Relaxed crystal structures

Sr3Al3TaSi2O14 (P321), relaxed in r2SCAN+rVV10:
{"group": "P321", "cell": {"a": 8.198, "c": 4.995}, "sites": [["Sr", "3e", 0.4275, 0, 0], ["Al", "3f", 0.7429, 0, 0.5], ["Ta", "1a", 0, 0, 0], ["Si", "2d", "1/3", "2/3", 0.4703], ["O", "2d", "1/3", "2/3", 0.7901], ["O", "6g", 0.1016, 0.2236, 0.7632], ["O", "6g", 0.1652, 0.695, 0.3397]]}

Sr4Al6O12S (I-43m), relaxed in r2SCAN+rVV10:
{"group": "I-43m", "cell": {"a": 9.251}, "sites": [["Sr", "8c", 0.1844, 0.1844, 0.1844], ["Al", "12d", 0.25, 0.5, 0], ["O", "24g", 0.1522, 0.1522, 0.4467], ["S", "2a", 0, 0, 0]]}

SrY2Al2O7 (I4/mmm), relaxed in r2SCAN+rVV10:
{"group": "I4/mmm", "cell": {"a": 3.685, "c": 19.453}, "sites": [["Sr", "2b", 0, 0, 0.5], ["Y", "4e", 0, 0, 0.3183], ["Al", "4e", 0, 0, 0.0961], ["O", "2a", 0, 0, 0], ["O", "8g", 0, 0.5, 0.1055], ["O", "4e", 0, 0, 0.2047]]}

Sr2AlSi2O6N (P-421m), relaxed in r2SCAN+rVV10:
{"group": "P-42_1m", "cell": {"a": 7.809, "c": 5.201}, "sites": [["Sr", "4e", 0.3428, 0.1572, 0.5132], ["Al", "2a", 0, 0, 0], ["Si", "4e", 0.1397, 0.3603, 0.9571], ["N", "2c", 0.5, 0, 0.1594], ["O", "4e", 0.1504, 0.3496, 0.2671], ["O", "8f", 0.0919, 0.1703, 0.8238]]}

Sr3AlO4F (I4/mcm), relaxed in r2SCAN+rVV10:
{"group": "I4/mcm", "cell": {"a": 6.723, "c": 11.13}, "sites": [["Sr", "4a", 0, 0, 0.25], ["Sr", "8h", 0.1674, 0.6674, 0], ["Al", "4b", 0, 0.5, 0.25], ["F", "4c", 0, 0, 0], ["O", "16l", 0.1432, 0.6432, 0.6483]]}

Sr2AlO3Cl (P4/nmm), relaxed in r2SCAN+rVV10:
{"group": "P4/nmm", "origin": 2, "cell": {"a": 3.781, "c": 14.55}, "sites": [["Sr", "2c", 0.25, 0.25, 0.9081], ["Sr", "2c", 0.25, 0.25, 0.6609], ["Al", "2c", 0.25, 0.25, 0.202], ["O", "2c", 0.25, 0.25, 0.0784], ["O", "4f", 0.75, 0.25, 0.2254], ["Cl", "2c", 0.25, 0.25, 0.4225]]}

Sr2AlO3F (P4/nmm), relaxed in r2SCAN+rVV10:
{"group": "P4/nmm", "origin": 2, "cell": {"a": 3.713, "c": 13.15}, "sites": [["Sr", "2c", 0.25, 0.25, 0.8982], ["Sr", "2c", 0.25, 0.25, 0.623], ["Al", "2c", 0.25, 0.25, 0.2262], ["O", "2c", 0.25, 0.25, 0.0882], ["O", "4f", 0.75, 0.25, 0.2518], ["F", "2c", 0.25, 0.25, 0.4313]]}

Sr2AlO3I (P4/nmm), relaxed in r2SCAN+rVV10:
{"group": "P4/nmm", "origin": 2, "cell": {"a": 3.823, "c": 16.743}, "sites": [["Sr", "2c", 0.25, 0.25, 0.9202], ["Sr", "2c", 0.25, 0.25, 0.7072], ["Al", "2c", 0.25, 0.25, 0.1746], ["O", "2c", 0.25, 0.25, 0.0676], ["O", "4f", 0.75, 0.25, 0.1946], ["I", "2c", 0.25, 0.25, 0.4025]]}

Sr4ScAlO6Cl2 (Pmma), relaxed in r2SCAN+rVV10:
{"group": "Pmma", "cell": {"a": 5.545, "b": 5.541, "c": 14.237}, "sites": [["Sr", "2f", 0.25, 0.5, 0.0959], ["Sr", "2e", 0.25, 0, 0.9074], ["Sr", "2f", 0.25, 0.5, 0.3444], ["Sr", "2e", 0.25, 0, 0.6554], ["Al", "2e", 0.25, 0, 0.2062], ["Sc", "2f", 0.25, 0.5, 0.7882], ["O", "2e", 0.25, 0, 0.079], ["O", "2f", 0.25, 0.5, 0.9253], ["O", "8l", 0.4872, 0.2375, 0.2313], ["Cl", "2e", 0.25, 0, 0.4285], ["Cl", "2f", 0.25, 0.5, 0.58]]}

Sr4YAlO6Cl2 (Pmma), relaxed in r2SCAN+rVV10:
{"group": "Pmma", "cell": {"a": 5.693, "b": 5.678, "c": 14.227}, "sites": [["Sr", "2f", 0.25, 0.5, 0.0974], ["Sr", "2e", 0.25, 0, 0.9098], ["Sr", "2f", 0.25, 0.5, 0.3472], ["Sr", "2e", 0.25, 0, 0.6526], ["Al", "2e", 0.25, 0, 0.2088], ["Y", "2f", 0.25, 0.5, 0.7837], ["O", "2e", 0.25, 0, 0.0804], ["O", "2f", 0.25, 0.5, 0.9312], ["O", "8l", 0.4792, 0.2299, 0.2352], ["Cl", "2e", 0.25, 0, 0.4315], ["Cl", "2f", 0.25, 0.5, 0.5776]]}

Sr3AlO4F (Pnma), relaxed in r2SCAN+rVV10:
{"group": "Pnma", "cell": {"a": 9.846, "b": 7.689, "c": 6.854}, "sites": [["Sr", "8d", 0.167, 0.0234, 0.8987], ["Sr", "4c", 0.0325, 0.25, 0.3997], ["Al", "4c", 0.3961, 0.25, 0.6924], ["O", "4c", 0.222, 0.25, 0.632], ["O", "4c", 0.4924, 0.25, 0.4768], ["O", "8d", 0.4255, 0.0549, 0.8118], ["F", "4c", 0.2751, 0.25, 0.1626]]}

Sr3AlO4F (P4/nmm), relaxed in r2SCAN+rVV10:
{"group": "P4/nmm", "origin": 2, "cell": {"a": 3.696, "c": 18.305}, "sites": [["Sr", "2c", 0.25, 0.25, 0.069], ["Sr", "2c", 0.25, 0.25, 0.7877], ["Sr", "2c", 0.25, 0.25, 0.5886], ["Al", "2c", 0.25, 0.25, 0.3029], ["O", "2c", 0.25, 0.25, 0.9294], ["O", "2c", 0.25, 0.25, 0.2037], ["O", "4f", 0.75, 0.25, 0.3211], ["F", "2c", 0.25, 0.25, 0.4506]]}
